Relaxed point defects in AgBa3SbO6 (R-3c)

Each is one defect in a periodic cell, named by the atoms that it adds and removes. Nearby atoms may have rearranged, and its site needn't be the most stable one. Unless it was free, the lattice is the bulk crystal's, which may come from another functional.

Ag in place of one Sb atom (Ag7Ba18O36Sb5, charge -3, atomic moments summing to 0.9 μB), loosely relaxed in r2SCAN:
66
Lattice="5.1048 -8.8418 0 -5.1048 -8.8418 0 0 0 -12.3135" pbc="T T T"
O -1.001 -13.113 -11.466
O 1.579 -11.963 -11.476
O -0.687 -10.279 -11.454
Ba 1.465 -14.826 -11.361
Ba -3.42 -11.555 -11.307
Ba 1.9 -9.012 -11.312
Ag 0.002 -5.9 -11.247
O -3.314 -8.637 -11.015
O 3.999 -7.382 -10.978
O -0.78 -1.902 -10.892
Sb -0.04 -11.796 -10.318
Ag 5.017 -8.974 -9.432
O 0.907 -7.275 -9.33
O -1.648 -6.039 -9.311
O 0.708 -4.459 -9.301
Ba 3.227 -12.033 -9.155
Ba -1.533 -8.851 -9.239
Ba 3.293 -5.73 -9.232
O 0.631 -13.301 -9.13
O -1.666 -11.632 -9.117
O 0.911 -10.479 -9.1
Sb -0.009 -5.926 -8.152
O -0.715 -16.193 -7.305
O 4.161 -10.212 -7.295
O -3.467 -8.98 -7.317
Ag -0.023 -11.788 -7.235
Ba 1.812 -8.74 -7.208
Ba -3.374 -6.053 -7.231
Ba 1.532 -2.922 -7.22
O -0.705 -7.417 -6.994
O 1.628 -5.808 -6.969
O -0.922 -4.589 -6.941
Sb -0.001 -0.002 -6.156
O 0.922 -13.096 -5.372
O -1.628 -11.878 -5.345
O 0.706 -10.269 -5.32
Ba -1.535 -14.762 -5.091
Ba 3.374 -11.63 -5.085
Ba -1.809 -8.948 -5.101
Ag 0.023 -5.896 -5.077
O 3.467 -8.703 -4.993
O -4.161 -7.473 -5.02
O 0.716 -1.492 -5.006
Sb 0.008 -11.759 -4.162
O -0.912 -7.206 -3.212
O 1.665 -6.053 -3.194
Ba -3.227 -5.652 -3.157
O -0.63 -4.382 -3.182
Ba -3.288 -11.955 -3.082
Ba 1.53 -8.836 -3.075
O -0.706 -13.227 -3.012
O 1.648 -11.647 -3.004
O -0.907 -10.411 -2.983
Ag -5.017 -8.711 -2.882
Sb 0.039 -5.888 -1.995
O 0.782 -15.785 -1.421
O -4.002 -10.304 -1.337
O 3.313 -9.046 -1.299
Ag -0.002 -11.785 -1.066
Ba -1.9 -8.679 -1.003
Ba 3.424 -6.125 -1.006
Ba -1.472 -2.856 -0.95
O 0.688 -7.405 -0.858
O -1.58 -5.722 -0.836
O 1 -4.571 -0.846
Ag 0 -0.001 0

Ba in place of one O atom (Ag6Ba19O35Sb6, charge +2), loosely relaxed in r2SCAN:
66
Lattice="5.1048 -8.8418 0 -5.1048 -8.8418 0 0 0 -12.3135" pbc="T T T"
Ba 1.54 -14.474 -11.686
O -0.948 -13.061 -11.6
O 1.643 -11.862 -11.359
Ba -3.369 -11.573 -11.383
O -0.689 -10.269 -11.386
Ba 1.763 -9.001 -11.3
Ag 0.003 -5.823 -11.315
O -3.457 -8.597 -11.174
O -0.675 -1.417 -11.243
O 4.189 -7.419 -11.135
Sb -0.066 -11.831 -10.286
Ba 3.018 -5.614 -9.52
O 0.504 -4.542 -9.452
O 0.861 -7.371 -9.349
O 0.537 -13.49 -9.229
O -1.743 -11.756 -9.192
Ag 4.451 -9.923 -9.249
Ba 0.783 -16.172 -9.122
Ba 3.011 -12.406 -9.063
Ba -1.373 -8.981 -9.132
O -1.804 -6.223 -9.054
O 0.848 -10.634 -8.95
Sb 0.029 -6.016 -8.14
O 4.103 -10.316 -7.296
O -3.334 -8.978 -7.336
O 1.789 -5.823 -7.179
Ba 1.525 -2.944 -7.165
Ag -0.039 -11.88 -7.145
Ba 1.768 -8.818 -7.081
O -0.555 -7.435 -6.859
O -0.753 -4.608 -6.908
Ba -2.928 -5.989 -6.538
Sb -0.009 -17.559 -6.136
O -1.609 -11.889 -5.301
O 0.964 -13.059 -5.248
O 0.713 -10.263 -5.181
Ba -1.557 -14.703 -5.106
Ba -1.784 -9.017 -5.054
Ag 0.144 -5.888 -5.07
O 0.687 -1.407 -5.056
Ba 3.361 -11.536 -5.012
O 3.42 -8.689 -4.87
O -4.097 -7.475 -4.781
Sb -0.006 -11.752 -4.067
O 1.624 -5.969 -3.264
O -0.942 -7.177 -3.169
O -0.717 -4.338 -3.206
Ba -3.338 -11.845 -3.108
Ag 5.06 -8.837 -3.077
Ba 1.78 -14.527 -3.006
O -0.727 -13.267 -2.98
Ba 1.521 -8.788 -3.029
O 1.598 -11.63 -2.852
O -0.968 -10.427 -2.891
Sb 0.011 -5.811 -2.057
O 0.689 -16.089 -1.196
O -4.17 -10.076 -1.199
O 3.455 -8.88 -1.138
Ba 3.29 -5.988 -1.103
Ba -1.531 -2.842 -1.06
Ag -0.032 -11.676 -1.04
Ba -1.74 -8.651 -1.003
O 0.974 -4.445 -0.94
O 0.718 -7.259 -0.829
O -1.574 -5.649 -0.847
Sb 0.013 -17.564 -0.045

Ba in place of one O atom (Ag6Ba19O35Sb6, charge +3, atomic moments summing to 0.6 μB), loosely relaxed in r2SCAN:
66
Lattice="5.1048 -8.8418 0 -5.1048 -8.8418 0 0 0 -12.3135" pbc="T T T"
Ba 1.518 -14.456 -11.719
O -0.962 -13.043 -11.609
O 1.621 -11.849 -11.371
Ba -3.374 -11.577 -11.385
O -0.707 -10.248 -11.368
Ba 1.752 -9.004 -11.314
Ag -0.039 -5.82 -11.33
O -0.689 -1.42 -11.224
O -3.478 -8.569 -11.136
O 4.171 -7.417 -11.142
Sb -0.085 -11.817 -10.287
Ba 2.975 -5.601 -9.58
O 0.484 -4.538 -9.466
O 0.821 -7.372 -9.373
O 0.521 -13.479 -9.243
O -1.758 -11.747 -9.183
Ag -0.616 -1.075 -9.239
Ba 0.734 -16.112 -9.125
Ba 3.008 -12.401 -9.114
Ba -1.413 -8.974 -9.145
O -1.833 -6.214 -9.046
O 0.84 -10.632 -8.945
Sb 0.017 -6.011 -8.159
O 4.18 -10.189 -7.258
O -3.429 -8.873 -7.259
O 1.79 -5.828 -7.206
Ba 1.563 -3.004 -7.16
Ag -0.008 -11.902 -7.148
Ba 1.734 -8.827 -7.111
O -0.563 -7.428 -6.867
O -0.743 -4.585 -6.925
Ba -2.895 -5.988 -6.534
Sb -5.057 -8.831 -6.032
O 0.975 -13.066 -5.251
O -1.588 -11.881 -5.301
O 0.735 -10.261 -5.176
Ba -1.553 -14.685 -5.111
Ag 0.167 -5.877 -5.081
Ba 3.354 -11.589 -5.012
Ba -1.723 -9.016 -5.018
O 3.45 -8.67 -4.966
O 0.728 -1.483 -4.979
O -4.17 -7.478 -4.822
Sb 0.014 -11.758 -4.065
O 1.633 -5.981 -3.275
O -0.944 -7.187 -3.189
O -0.709 -4.353 -3.212
Ba -3.3 -11.865 -3.057
Ba 1.783 -14.536 -3.004
O -0.713 -13.274 -2.985
Ba 1.537 -8.792 -3.028
Ag 5.055 -8.81 -3.029
O 1.625 -11.649 -2.862
O -0.932 -10.428 -2.88
Sb 0.016 -5.828 -2.066
O 0.689 -16.106 -1.2
O -4.162 -10.081 -1.171
O 3.474 -8.894 -1.157
Ba 3.292 -5.992 -1.105
Ba -1.52 -2.853 -1.052
Ag -0.032 -11.667 -1.036
Ba -1.743 -8.645 -0.983
O 0.721 -7.284 -0.855
O -1.576 -5.669 -0.86
O 0.968 -4.471 -0.93
Sb 0.01 -17.568 -0.026

Sb in place of one O atom (Ag6Ba18O35Sb7, charge +1), loosely relaxed in r2SCAN:
66
Lattice="5.1048 -8.8418 0 -5.1048 -8.8418 0 0 0 -12.3135" pbc="T T T"
O -0.812 -13.001 -11.651
O -0.711 -10.216 -11.469
O 1.692 -11.832 -11.396
Ba -3.383 -11.485 -11.366
Ba 1.781 -8.974 -11.309
O 4.12 -7.387 -11.346
Ag -0.3 -5.957 -11.252
Ba 1.458 -14.718 -11.189
O -3.525 -8.661 -11.142
O -0.701 -1.416 -11.136
Sb 0.002 -11.704 -10.308
Ba 2.838 -5.49 -10.075
O 0.77 -7.249 -9.548
O -1.72 -11.65 -9.261
Ag 4.859 -8.94 -9.299
Ba -1.617 -8.831 -9.26
O 0.614 -4.398 -9.293
Ba 3.29 -11.968 -9.2
O -1.683 -5.971 -9.171
O 0.703 -13.168 -9.138
O 0.868 -10.373 -9.129
Sb 0.074 -5.992 -8.201
Sb -0.998 -15.745 -7.781
O -3.54 -8.864 -7.33
O 2.106 -6.125 -7.297
Ag -0.242 -12.449 -7.23
Ba 1.638 -8.998 -7.16
Ba 1.613 -2.968 -7.192
O -0.881 -1.53 -7.218
O -0.564 -7.459 -7.011
Ba -3.052 -6 -6.912
O -0.533 -4.691 -6.81
Sb -0.008 -0.105 -6.061
O -1.541 -12.02 -5.342
O 1.078 -13.137 -5.178
O 0.718 -10.303 -5.204
Ba -1.751 -8.992 -5.085
Ba 3.402 -11.675 -4.986
Ag 0.077 -5.906 -5.014
O 0.828 -1.531 -4.97
O 3.478 -8.841 -4.871
O -4.175 -7.536 -4.905
Ba -1.496 -14.794 -4.842
Sb 0.044 -11.79 -4.106
O -0.93 -7.185 -3.194
O 1.594 -5.986 -3.226
O -0.693 -4.361 -3.074
Ba -3.295 -11.909 -3.041
O -0.969 -10.448 -2.973
Ba 1.53 -8.861 -3.037
Ag -5.048 -8.823 -3.049
Ba -3.273 -5.731 -2.984
O -0.677 -13.252 -2.938
O 1.629 -11.627 -2.862
Sb 0.017 -5.865 -1.965
O 0.745 -16.159 -1.2
O -4.167 -10.146 -1.19
O 3.484 -8.983 -1.229
Ba 3.378 -6.007 -1.169
Ag 0.052 -11.658 -1.054
Ba -1.775 -8.67 -1.029
Ba -1.573 -2.914 -0.967
O 0.729 -7.376 -0.887
O -1.618 -5.759 -0.78
O 1.003 -4.558 -0.791
Sb -0.015 -17.616 -0.053

Sb in place of one O atom (Ag6Ba18O35Sb7, charge +3), loosely relaxed in r2SCAN:
66
Lattice="5.1048 -8.8418 0 -5.1048 -8.8418 0 0 0 -12.3135" pbc="T T T"
Sb -5.066 -8.795 -12.304
O -0.917 -13.1 -11.464
O -0.711 -10.288 -11.467
O 1.65 -11.879 -11.368
Ba -3.271 -11.741 -11.411
Ba 1.625 -8.968 -11.407
Ba 1.55 -14.682 -11.267
Ag -0.049 -5.837 -11.294
O -3.407 -8.672 -11.203
O 4.203 -7.434 -11.068
O -0.657 -1.202 -10.755
Sb -0.025 -11.738 -10.254
O 0.89 -7.104 -9.434
Ba -1.944 -14.286 -9.308
Ba -1.251 -8.673 -9.333
Sb 4.003 -8.516 -9.256
O -1.654 -5.907 -9.347
O 0.678 -4.275 -9.308
Ba 3.235 -11.949 -9.16
Ag -3.9 -9.652 -9.223
O 0.615 -13.237 -9.058
O -1.718 -11.559 -9.137
O 0.852 -10.406 -9.054
Sb -0.002 -5.806 -8.19
O 4.211 -10.117 -7.392
Ag -0.039 -11.797 -7.157
O -3.394 -9.097 -7.178
Ba -3.29 -5.972 -7.182
Ba 1.559 -8.721 -7.085
O -0.728 -7.309 -7.044
O 1.684 -5.793 -7.049
O -0.92 -4.508 -6.96
Ba 1.591 -3.051 -7.02
Sb 0.06 -0.116 -6.065
O 0.914 -13.134 -5.254
O -1.641 -11.918 -5.226
O 0.691 -10.307 -5.213
Ba -1.577 -14.701 -5.057
Ba 3.271 -11.698 -5.078
Ba -1.73 -8.961 -5.071
O 3.449 -8.634 -5.146
O -4.27 -7.417 -5.13
Ag -0.02 -5.891 -5.106
O 0.639 -1.492 -4.83
Sb -0.011 -11.797 -4.058
O -0.961 -7.222 -3.245
O 1.615 -6.005 -3.232
O -0.73 -4.377 -3.179
Ba 1.762 -14.589 -3.065
Ba 1.546 -8.841 -3.058
Ag 5.051 -8.892 -3.015
Ba 1.778 -3.108 -3.016
O -0.728 -13.294 -2.917
O 1.626 -11.67 -2.884
O -0.942 -10.444 -2.897
Sb -0.031 -5.891 -2.059
O 0.659 -16.203 -1.193
O -4.276 -10.254 -1.055
Ba -1.776 -8.703 -1.06
Ag -0.009 -11.787 -1.015
O 3.469 -8.99 -1.04
Ba 3.304 -6.011 -1.042
Ba -1.587 -2.98 -0.994
O 0.675 -7.395 -0.94
O -1.656 -5.772 -0.87
O 0.915 -4.582 -0.856

Sb in place of one O atom (Ag6Ba18O35Sb7, charge +5), loosely relaxed in r2SCAN:
66
Lattice="5.1048 -8.8418 0 -5.1048 -8.8418 0 0 0 -12.3135" pbc="T T T"
Ba -3.225 -11.801 -11.503
Ba 1.573 -14.518 -11.36
O -0.906 -13.078 -11.449
O 1.622 -11.791 -11.371
O -0.799 -10.243 -11.424
Ba 1.615 -8.916 -11.354
Ag -0.067 -5.895 -11.327
O 4.125 -7.418 -11.143
O -3.739 -8.502 -10.819
O 4.367 -9.975 -10.746
Sb -0.051 -11.69 -10.239
Sb -0.208 -17.289 -9.532
O 0.907 -7.093 -9.466
O -1.631 -5.865 -9.392
Ba -1.94 -14.312 -9.282
Ba -1.45 -8.703 -9.266
O 0.724 -4.19 -9.208
O 0.605 -13.197 -9.053
Ba 3.187 -11.928 -9.136
O -1.743 -11.582 -9.089
O 0.843 -10.345 -9.069
Ag -3.919 -10.68 -8.907
Sb -0.009 -5.83 -8.21
O 4.135 -9.977 -7.463
O -3.611 -8.897 -7.482
Ba -3.268 -5.891 -7.17
Ag -0.087 -11.807 -7.138
Ba 1.616 -8.728 -7.137
O -0.755 -7.333 -7.092
O 1.688 -5.913 -7.046
O -0.92 -4.549 -6.941
Ba 1.536 -3.371 -6.598
Sb 0.05 -0.15 -6.088
O 0.928 -13.132 -5.225
O -1.605 -11.924 -5.164
O 0.691 -10.308 -5.239
O -4.275 -7.429 -5.239
Ba 3.237 -11.686 -5.065
Ba -1.718 -8.983 -5.145
O 3.484 -8.668 -5.11
Ag -0.066 -6.004 -5.115
Ba -1.522 -14.74 -4.989
O 0.719 -1.489 -4.883
Sb 0.018 -11.781 -4.029
O -0.956 -7.235 -3.263
O 1.622 -5.975 -3.259
O -0.713 -4.359 -3.213
Ba 1.498 -8.821 -3.087
Ag 4.946 -8.841 -3.081
Ba -3.312 -5.755 -3.104
Ba -3.287 -11.906 -2.96
O -0.7 -13.272 -2.88
O 1.654 -11.647 -2.88
O -0.921 -10.407 -2.888
Sb -0.022 -5.874 -2.094
O 0.714 -16.186 -1.175
O 3.45 -8.993 -1.144
Ba -1.748 -8.65 -1.054
Ba 3.287 -5.971 -1.071
Ag -0.003 -11.727 -1
O -4.189 -10.185 -0.98
O 0.681 -7.368 -0.951
Ba -1.603 -2.976 -1.016
O -1.65 -5.754 -0.908
O 0.907 -4.567 -0.877
Sb -0.038 -17.604 -0.1

Sb in place of one O atom (Ag6Ba18O35Sb7, charge +7, atomic moments summing to 1.9 μB), loosely relaxed in r2SCAN:
66
Lattice="5.1048 -8.8418 0 -5.1048 -8.8418 0 0 0 -12.3135" pbc="T T T"
Ba 1.527 -9.046 -11.674
O -0.704 -10.413 -11.552
O -0.839 -13.093 -11.498
O 1.73 -11.949 -11.462
Ba 1.634 -14.695 -11.362
Ag -0.037 -5.834 -11.289
Ba -3.318 -11.662 -11.247
O -3.512 -8.707 -11.154
O 4.135 -7.558 -11.026
O 4.274 -10.148 -10.806
Sb 0.169 -11.794 -10.272
Sb 3.766 -8.832 -9.429
Ba -1.793 -14.345 -9.275
Ba -1.025 -8.797 -9.315
O 1.081 -7.253 -9.336
O -1.455 -6.054 -9.319
O 0.817 -4.355 -9.272
O 1.187 -10.349 -9.239
Ag -3.874 -8.704 -9.169
Ba -1.759 -3.33 -9.204
O 0.793 -13.305 -9.116
O -1.403 -11.551 -9.039
Sb 0.188 -5.887 -8.153
O 4.235 -9.965 -7.501
O -3.532 -8.768 -7.196
Ag -0.091 -11.955 -7.115
Ba -3.22 -5.944 -7.106
Ba 1.663 -2.974 -7.086
Ba 1.566 -8.784 -6.987
O 1.836 -5.81 -7.038
O -0.636 -7.275 -6.873
O -0.743 -4.57 -6.881
Sb -0.001 -0.096 -5.991
O 0.817 -13.109 -5.268
O 0.581 -10.271 -5.183
O 0.712 -16.224 -5.079
O -1.701 -11.884 -5.063
Ba 3.224 -11.651 -5.118
O 3.39 -8.685 -5.127
Ag -0.469 -5.884 -5.109
Ba -1.663 -14.662 -4.98
Ba -1.803 -9.033 -5.045
O 0.655 -1.521 -4.909
Sb -0.009 -11.766 -4.013
O -0.887 -7.2 -3.401
O -0.705 -4.48 -3.401
Ba 1.678 -14.576 -3.071
Ba 1.535 -8.813 -3.097
O 1.648 -5.985 -3.143
O 1.669 -11.667 -2.962
Ag 5.007 -8.786 -3.019
Ba 1.701 -3.083 -2.984
O -0.701 -13.17 -2.695
O -0.867 -10.447 -2.707
Sb -0.025 -5.882 -2.08
O 0.635 -16.198 -1.152
O 3.446 -8.976 -1.119
Ba -1.872 -8.621 -1.089
Ba -1.619 -2.993 -1.073
Ag -0.518 -11.789 -0.979
Ba 3.227 -6.03 -0.975
O -1.712 -5.776 -1.034
O 0.821 -1.422 -1.016
O 0.558 -7.394 -0.948
O 0.804 -4.552 -0.822
Sb 5.08 -8.82 -0.041

Sb in place of one O atom (Ag6Ba18O35Sb7, charge -1), loosely relaxed in r2SCAN:
66
Lattice="5.1048 -8.8418 0 -5.1048 -8.8418 0 0 0 -12.3135" pbc="T T T"
O -0.907 -12.986 -11.591
O -0.727 -10.16 -11.471
O 1.631 -11.818 -11.404
Ba -3.405 -11.546 -11.37
O 4.062 -7.396 -11.388
Ba 1.763 -8.925 -11.295
O -3.51 -8.705 -11.231
Ag -0.286 -5.905 -11.248
O -0.739 -1.474 -11.246
Ba 1.385 -14.769 -11.071
Sb -0.054 -11.635 -10.303
Ba 2.898 -5.493 -9.754
O 0.754 -7.177 -9.505
O 0.522 -4.345 -9.407
Ag -0.235 -0.48 -9.364
O -1.769 -11.578 -9.258
Ba -1.707 -8.79 -9.185
O -1.76 -5.96 -9.155
O 0.611 -13.088 -9.137
Ba 3.185 -12.004 -9.126
O 0.843 -10.309 -9.112
Sb -0.005 -5.883 -8.183
Sb -0.389 -16.016 -8.056
Ag -0.156 -12.326 -7.205
Ba 1.735 -8.775 -7.215
O 1.696 -5.782 -7.17
Ba 1.585 -3.013 -7.172
O -0.825 -1.571 -7.2
O -3.192 -9.251 -7.069
O -0.585 -7.407 -6.988
O -0.794 -4.551 -6.886
Ba -2.932 -6.055 -6.676
Sb -4.963 -8.972 -6.095
O -1.512 -11.97 -5.339
O 1.067 -13.144 -5.167
O 0.794 -10.319 -5.205
Ba -1.513 -14.79 -5.12
Ba -1.655 -9.024 -5.053
Ag 0.169 -5.861 -5.103
Ba 3.396 -11.615 -5.006
O 3.509 -8.736 -4.991
O 0.739 -1.58 -4.86
O -4.075 -7.59 -4.807
Sb 0.063 -11.803 -4.094
O 1.629 -5.994 -3.264
O -0.921 -7.195 -3.203
Ba -3.291 -11.923 -3.056
Ba 1.586 -8.839 -3.072
Ag 5.091 -8.825 -3.076
O -0.7 -4.385 -3.125
O -0.689 -13.302 -2.998
Ba -3.3 -5.752 -2.964
O -0.929 -10.48 -2.927
O 1.63 -11.651 -2.837
Sb 0.024 -5.879 -2.015
O 3.468 -8.997 -1.264
O 0.728 -16.137 -1.19
O -4.179 -10.154 -1.222
Ba 3.354 -5.977 -1.15
Ag 0.007 -11.729 -1.035
Ba -1.783 -8.669 -1.027
Ba -1.594 -2.95 -0.977
O 0.751 -7.377 -0.923
O 0.984 -4.55 -0.855
O -1.603 -5.776 -0.794
Sb -0.029 -17.619 -0.08

Sb in place of one O atom (Ag6Ba18O35Sb7, charge +2, atomic moments summing to 0.7 μB), loosely relaxed in r2SCAN:
66
Lattice="5.1048 -8.8418 0 -5.1048 -8.8418 0 0 0 -12.3135" pbc="T T T"
O 1.575 -11.943 -11.503
Ba 1.529 -14.707 -11.407
O -0.996 -13.142 -11.438
O -0.758 -10.335 -11.369
Ba 1.584 -8.979 -11.414
Ba -3.323 -11.624 -11.26
O -3.483 -8.627 -11.251
Ag -0.044 -5.898 -11.262
O 4.1 -7.472 -11.207
O -0.744 -1.364 -10.877
Sb -0.002 -11.857 -10.263
O 0.732 -4.495 -9.406
Ba -1.859 -3.472 -9.365
O 1 -7.326 -9.277
O -1.584 -6.193 -9.289
Ba 3.283 -5.715 -9.298
O 0.703 -13.413 -9.156
Sb 3.971 -9.069 -9.22
Ag -3.853 -8.266 -9.189
O 1.009 -10.582 -9.077
O -1.589 -11.728 -9.031
Ba -1.115 -8.973 -9.045
Sb 0.098 -5.94 -8.152
O -0.925 -1.627 -7.803
O -3.241 -8.885 -7.251
Ag -0.03 -11.925 -7.166
Ba 1.549 -2.909 -7.195
Ba -3.165 -5.932 -7.026
O 1.772 -5.768 -7.046
O -0.852 -4.575 -7.01
Ba 1.68 -8.744 -6.935
O -0.578 -7.357 -6.885
Sb 0.014 -17.474 -6.092
O 0.876 -13.065 -5.292
O -1.702 -11.881 -5.208
O 0.617 -10.252 -5.219
Ba 3.31 -11.601 -5.146
Ag -0.003 -5.852 -5.071
O 0.623 -1.38 -5.082
Ba -1.605 -14.656 -5.03
Ba -1.8 -8.918 -5.02
O 3.403 -8.694 -4.852
O -4.145 -7.356 -4.888
Sb -0.05 -11.743 -4.071
O -0.976 -7.181 -3.163
O 1.579 -5.949 -3.216
O -0.759 -4.334 -3.208
Ag 4.955 -8.785 -3.064
Ba 1.71 -3.003 -3.062
Ba 1.745 -14.512 -3.031
O 1.617 -11.617 -2.956
Ba 1.477 -8.803 -3.02
O -0.736 -13.237 -2.911
O -0.968 -10.413 -2.86
Sb -0.048 -5.816 -2.03
O 0.616 -16.186 -1.24
O -4.29 -10.207 -1.068
O 3.383 -9.026 -1.092
Ag -0.067 -11.75 -1.023
Ba -1.8 -8.675 -1.023
Ba 3.252 -5.955 -1.033
Ba -1.605 -2.92 -1.035
O -1.67 -5.695 -0.85
O 0.887 -4.469 -0.869
O 0.65 -7.29 -0.846
Sb 5.046 -8.772 -0.043

Sb in place of one O atom (Ag6Ba18O35Sb7, charge +4, atomic moments summing to 0.7 μB), loosely relaxed in r2SCAN:
66
Lattice="5.1048 -8.8418 0 -5.1048 -8.8418 0 0 0 -12.3135" pbc="T T T"
Ba -3.242 -11.731 -11.505
Ba 1.55 -14.552 -11.354
O -0.926 -13.072 -11.435
O 1.622 -11.816 -11.397
O -0.791 -10.253 -11.404
Ba 1.646 -8.917 -11.367
Ag -0.054 -5.861 -11.309
O 4.149 -7.424 -11.191
O 4.287 -10.009 -11.003
O -3.698 -8.511 -11.01
Sb -0.021 -11.711 -10.235
Sb 5.004 -8.679 -9.591
O 0.912 -7.141 -9.462
O -1.618 -5.899 -9.388
Ba -1.898 -14.388 -9.304
Ba -1.436 -8.699 -9.285
Ba 3.271 -11.935 -9.167
O 0.748 -4.258 -9.186
O 0.659 -13.219 -9.071
O 0.888 -10.362 -9.09
O -1.67 -11.632 -9.033
Ag -3.715 -10.695 -8.849
Sb 0.011 -5.869 -8.202
O 4.153 -10.124 -7.288
O -3.536 -8.86 -7.272
Ba 1.657 -8.757 -7.162
Ba -3.279 -5.934 -7.165
Ag -0.114 -11.83 -7.137
O -0.726 -7.376 -7.091
O 1.695 -5.93 -7.031
O -0.945 -4.607 -6.933
Ba 1.435 -3.389 -6.534
Sb 0.042 -0.147 -6.029
O 0.889 -13.111 -5.244
O 0.664 -10.295 -5.246
O 0.781 -16.245 -5.131
O -1.648 -11.9 -5.147
Ba 3.211 -11.673 -5.068
Ba -1.738 -8.975 -5.131
O 3.44 -8.62 -5.117
Ag -0.089 -6.03 -5.105
Ba -1.536 -14.722 -4.988
O 0.687 -1.479 -4.794
Sb -0.009 -11.759 -4.033
O -0.975 -7.206 -3.247
O 1.599 -5.95 -3.247
O -0.721 -4.339 -3.207
Ba 1.782 -14.555 -3.101
Ba 1.482 -8.788 -3.106
Ag 4.976 -8.701 -3.109
O -0.709 -13.246 -2.872
Ba -3.307 -11.874 -2.935
O 1.634 -11.626 -2.895
O -0.928 -10.389 -2.87
Sb -0.041 -5.846 -2.077
O 0.693 -16.134 -1.244
O 3.42 -8.923 -1.243
O -4.203 -10.15 -1.071
Ba 3.272 -5.949 -1.055
Ag -0.026 -11.717 -0.997
Ba -1.766 -8.626 -1.04
Ba -1.617 -2.929 -1.023
O 0.659 -7.343 -0.936
O -1.668 -5.72 -0.899
O 0.885 -4.543 -0.852
Sb 5.038 -8.727 -0.18

Sb in place of one Ag atom (Ag5Ba18O36Sb7, charge +4, atomic moments summing to 1.9 μB), loosely relaxed in r2SCAN:
66
Lattice="5.1048 -8.8418 0 -5.1048 -8.8418 0 0 0 -12.3135" pbc="T T T"
O -0.829 -13.113 -11.597
O -0.668 -10.393 -11.617
O 1.715 -11.899 -11.404
Ba 1.639 -14.691 -11.324
Ba -3.351 -11.717 -11.316
Ba 1.72 -8.968 -11.303
Ag -0.003 -5.903 -11.294
O -3.451 -8.729 -11.129
O 4.271 -7.587 -10.907
O -0.623 -1.375 -10.899
Sb 0.053 -11.795 -10.301
O 0.898 -7.267 -9.358
O 0.68 -4.394 -9.36
Sb -5.039 -8.834 -9.303
O -1.614 -6.028 -9.288
Ba -1.812 -14.505 -9.246
O -1.621 -11.662 -9.208
Ba -1.462 -8.844 -9.225
Ba -1.819 -3.181 -9.215
O 0.681 -13.292 -9.135
O 0.887 -10.418 -9.119
Sb 0.056 -5.888 -8.184
O 4.274 -10.091 -7.601
O -0.638 -16.268 -7.527
O -3.416 -8.956 -7.335
Ag 0.009 -11.782 -7.191
Ba 1.739 -8.712 -7.178
Ba -3.348 -5.981 -7.175
Ba 1.634 -2.981 -7.172
O 1.711 -5.773 -7.075
O -0.66 -7.288 -6.867
O -0.831 -4.569 -6.894
Sb -5.073 -8.832 -6.18
O 0.877 -13.157 -5.263
O 0.672 -10.286 -5.257
O -1.625 -11.906 -5.174
Ba 3.292 -11.59 -5.173
Ba -1.604 -14.724 -5.136
Ba -1.792 -9.049 -5.12
O 3.474 -8.725 -5.108
Ag -0.497 -5.897 -5.137
O 0.665 -1.508 -5.065
O -4.208 -7.488 -5.007
Sb 0.049 -11.781 -4.082
O -0.841 -7.222 -3.379
O -0.67 -4.505 -3.414
O 1.709 -6.016 -3.19
Ba 1.733 -14.609 -3.082
Ag -5.074 -8.851 -3.109
Ba 1.602 -8.837 -3.09
Ba 1.734 -3.082 -3.106
O 1.713 -11.667 -2.987
O -0.666 -13.176 -2.758
O -0.836 -10.462 -2.785
Sb 0.048 -5.901 -2.092
O -4.217 -10.207 -1.164
O 0.665 -16.18 -1.121
O 3.459 -8.974 -1.054
Ba -1.789 -8.635 -1.053
Ag -0.504 -11.785 -1.038
Ba 3.288 -6.086 -1.015
O -1.628 -5.777 -1
Ba -1.612 -2.971 -1.043
O 0.668 -7.392 -0.909
O 0.878 -4.524 -0.915
Sb -5.078 -8.85 -0.027

Sb in place of one Ag atom (Ag5Ba18O36Sb7, charge +2), loosely relaxed in r2SCAN:
66
Lattice="5.1048 -8.8418 0 -5.1048 -8.8418 0 0 0 -12.3135" pbc="T T T"
O -0.915 -13.154 -11.447
O 1.644 -11.898 -11.445
O -0.725 -10.308 -11.446
Ba 1.609 -14.662 -11.316
Ba -3.292 -11.743 -11.312
Ba 1.685 -8.961 -11.313
Ag 0 -5.894 -11.291
O -3.581 -8.723 -10.973
O 4.24 -7.58 -10.977
O -0.661 -1.38 -10.981
Sb 0.001 -11.787 -10.273
Sb 5.102 -8.842 -9.456
O 0.943 -7.238 -9.384
O -1.635 -6.038 -9.382
O 0.692 -4.403 -9.381
Ba -1.816 -14.51 -9.199
Ba 3.27 -12.001 -9.198
Ba -1.453 -8.855 -9.198
O 0.713 -13.27 -9.108
O -1.637 -11.667 -9.107
O 0.924 -10.431 -9.106
Sb 0.001 -5.895 -8.207
O -0.688 -16.221 -7.431
O 4.184 -10.168 -7.433
O -3.497 -8.975 -7.433
Ag 0.002 -11.79 -7.183
Ba 1.745 -8.709 -7.168
Ba -3.307 -5.999 -7.168
Ba 1.565 -2.977 -7.169
O -0.7 -7.379 -7.036
O 1.635 -5.763 -7.035
O -0.932 -4.548 -7.033
Sb -0.001 -0.001 -6.199
O 0.934 -13.135 -5.279
O -1.634 -11.923 -5.28
O 0.699 -10.303 -5.275
Ba -1.554 -14.729 -5.144
Ba 3.321 -11.66 -5.149
Ba -1.769 -8.976 -5.147
Ag 0 -5.894 -5.134
O 3.478 -8.711 -5.036
O -4.18 -7.501 -5.035
O 0.699 -1.476 -5.037
Sb -0.001 -11.789 -4.107
O -0.928 -7.254 -3.227
O 1.643 -6.016 -3.225
O -0.715 -4.405 -3.223
Ag 0.001 -0.001 -3.155
Ba 1.548 -8.834 -3.114
Ba -3.32 -5.764 -3.111
Ba 1.775 -3.088 -3.114
O -0.707 -13.279 -2.939
O 1.641 -11.66 -2.936
O -0.934 -10.434 -2.935
Sb -0.001 -5.894 -2.066
O 0.715 -16.187 -1.118
O -4.167 -10.204 -1.122
O 3.456 -8.967 -1.124
Ba 3.312 -5.988 -1.051
Ag -0.001 -11.79 -1.044
Ba -1.736 -8.711 -1.048
Ba -1.575 -2.981 -1.045
O 0.698 -7.382 -0.897
O -1.635 -5.756 -0.893
O 0.938 -4.549 -0.892
Sb -5.104 -8.841 -0.091
